Relaxed structures: CdInSbSe

The outermost plane of Sb on both faces of a (11-20) film of CdInSbSe was replaced by P, As or Bi. The film has 16 atoms in its cell. They relaxed, at the in-plane lattice that an earlier step gave it.

A (11-20) film of CdInSbSe, about 9 Å thick (on the ordered crystal's own axes), relaxed in PBEsol:
16
Lattice="7.6873 -0.0123 0 -2.6031 7.3162 0 0 0 19.7145" pbc="T T F"
Sb 1.297 4.498 5.98
Se 6.244 0.939 6.555
Cd -1.035 3.521 7.124
In 1.407 7.033 7.098
In 2.435 3.777 8.447
Cd 7.466 0.018 8.689
Se 4.934 4.637 8.788
Sb 2.381 1.004 8.923
Sb 1.08 4.662 10.791
Se 6.236 0.978 10.926
Cd 6.164 3.676 11.025
In 3.736 0.118 11.267
In 2.709 3.375 12.616
Cd -2.336 7.179 12.591
Se 4.942 4.597 13.16
Sb 2.598 0.84 13.734

A (11-20) film of CdInSbSe, about 9 Å thick (on the ordered crystal's own axes), relaxed in r2SCAN:
16
Lattice="7.6873 -0.0123 0 -2.6031 7.3162 0 0 0 19.7145" pbc="T T F"
Sb 1.313 4.49 5.943
Se 6.242 0.938 6.499
In 1.405 7.039 7.03
Cd -1.052 3.538 7.064
In 2.424 3.772 8.438
Cd 7.468 0.027 8.661
Se 4.929 4.629 8.781
Sb 2.401 0.993 8.896
Sb 1.099 4.651 10.818
Se 6.231 0.97 10.933
Cd 6.166 3.685 11.054
In 3.726 0.114 11.276
In 2.707 3.381 12.684
Cd -2.354 7.197 12.651
Se 4.94 4.597 13.215
Sb 2.614 0.832 13.771

A (11-20) film of CdInSbSe, about 9 Å thick (on the ordered crystal's own axes), with P for the outermost Sb, relaxed in PBEsol:
16
Lattice="7.6873 -0.0123 0 -2.6031 7.3162 0 0 0 20.7539" pbc="T T F"
P 1.264 4.562 6.87
Se 6.22 0.944 7.106
Cd -0.911 3.541 7.688
In 1.405 6.944 7.659
In 2.414 3.79 8.991
Cd 7.443 0.011 9.234
Se 4.93 4.629 9.267
Sb 2.364 1.005 9.397
Sb 1.062 4.663 11.357
Se 6.232 0.971 11.487
Cd 6.141 3.669 11.52
In 3.716 0.132 11.763
In 2.707 3.286 13.095
Cd -2.212 7.199 13.066
Se 4.918 4.602 13.648
P 2.565 0.903 13.884

A (11-20) film of CdInSbSe, about 9 Å thick (on the ordered crystal's own axes), with P for the outermost Sb, relaxed in r2SCAN:
16
Lattice="7.6873 -0.0123 0 -2.6031 7.3162 0 0 0 20.7539" pbc="T T F"
P 1.276 4.559 6.843
Se 6.216 0.939 7.046
Cd -0.927 3.55 7.629
In 1.404 6.949 7.597
In 2.405 3.789 8.982
Cd 7.446 0.02 9.203
Se 4.927 4.621 9.262
Sb 2.382 0.999 9.371
Sb 1.081 4.657 11.382
Se 6.228 0.963 11.492
Cd 6.144 3.679 11.551
In 3.707 0.131 11.772
Cd -2.228 7.208 13.125
In 2.706 3.291 13.157
Se 4.915 4.597 13.708
P 2.578 0.901 13.911

A (11-20) film of CdInSbSe, about 9 Å thick (on the ordered crystal's own axes), with As for the outermost Sb, relaxed in PBEsol:
16
Lattice="7.6873 -0.0123 0 -2.6031 7.3162 0 0 0 20.7539" pbc="T T F"
As 1.284 4.537 6.74
Se 6.227 0.944 7.092
In 1.407 6.973 7.644
Cd -0.951 3.534 7.676
In 2.417 3.788 8.988
Cd 7.448 0.013 9.223
Se 4.93 4.632 9.283
Sb 2.368 1.005 9.409
Sb 1.066 4.663 11.345
Se 6.232 0.974 11.471
Cd 6.147 3.671 11.531
In 3.719 0.13 11.766
In 2.709 3.315 13.11
Cd -2.253 7.192 13.078
Se 4.925 4.602 13.661
As 2.585 0.878 14.014

A (11-20) film of CdInSbSe, about 9 Å thick (on the ordered crystal's own axes), with As for the outermost Sb, relaxed in r2SCAN:
16
Lattice="7.6873 -0.0123 0 -2.6031 7.3162 0 0 0 20.7539" pbc="T T F"
As 1.296 4.532 6.712
Se 6.223 0.941 7.033
Cd -0.967 3.546 7.618
In 1.406 6.977 7.58
In 2.408 3.786 8.979
Cd 7.451 0.022 9.192
Se 4.926 4.624 9.277
Sb 2.386 0.998 9.383
Sb 1.085 4.656 11.371
Se 6.228 0.966 11.477
Cd 6.15 3.68 11.562
In 3.709 0.128 11.775
Cd -2.268 7.205 13.136
In 2.707 3.319 13.174
Se 4.922 4.599 13.721
As 2.598 0.874 14.042

A (11-20) film of CdInSbSe, about 9 Å thick (on the ordered crystal's own axes), with Bi for the outermost Sb, relaxed in PBEsol:
16
Lattice="7.6873 -0.0123 0 -2.6031 7.3162 0 0 0 20.7539" pbc="T T F"
Bi 1.31 4.478 6.388
Se 6.246 0.942 7.075
Cd -1.058 3.525 7.64
In 1.406 7.042 7.614
In 2.435 3.775 8.954
Cd 7.472 0.021 9.207
Se 4.932 4.641 9.318
Sb 2.386 1.004 9.457
Sb 1.085 4.662 11.297
Se 6.234 0.983 11.436
Cd 6.17 3.679 11.547
In 3.736 0.117 11.8
In 2.708 3.384 13.14
Cd -2.36 7.183 13.114
Se 4.945 4.6 13.679
Bi 2.612 0.82 14.366

A (11-20) film of CdInSbSe, about 9 Å thick (on the ordered crystal's own axes), with Bi for the outermost Sb, relaxed in r2SCAN:
16
Lattice="7.6873 -0.0123 0 -2.6031 7.3162 0 0 0 20.7539" pbc="T T F"
Bi 1.326 4.467 6.347
Se 6.245 0.941 7.019
In 1.403 7.047 7.544
Cd -1.075 3.544 7.582
In 2.423 3.772 8.945
Cd 7.474 0.029 9.178
Se 4.927 4.633 9.311
Sb 2.406 0.993 9.428
Sb 1.105 4.651 11.326
Se 6.228 0.975 11.443
Cd 6.173 3.688 11.576
In 3.725 0.113 11.809
In 2.705 3.389 13.21
Cd -2.376 7.202 13.172
Se 4.943 4.6 13.735
Bi 2.628 0.809 14.407
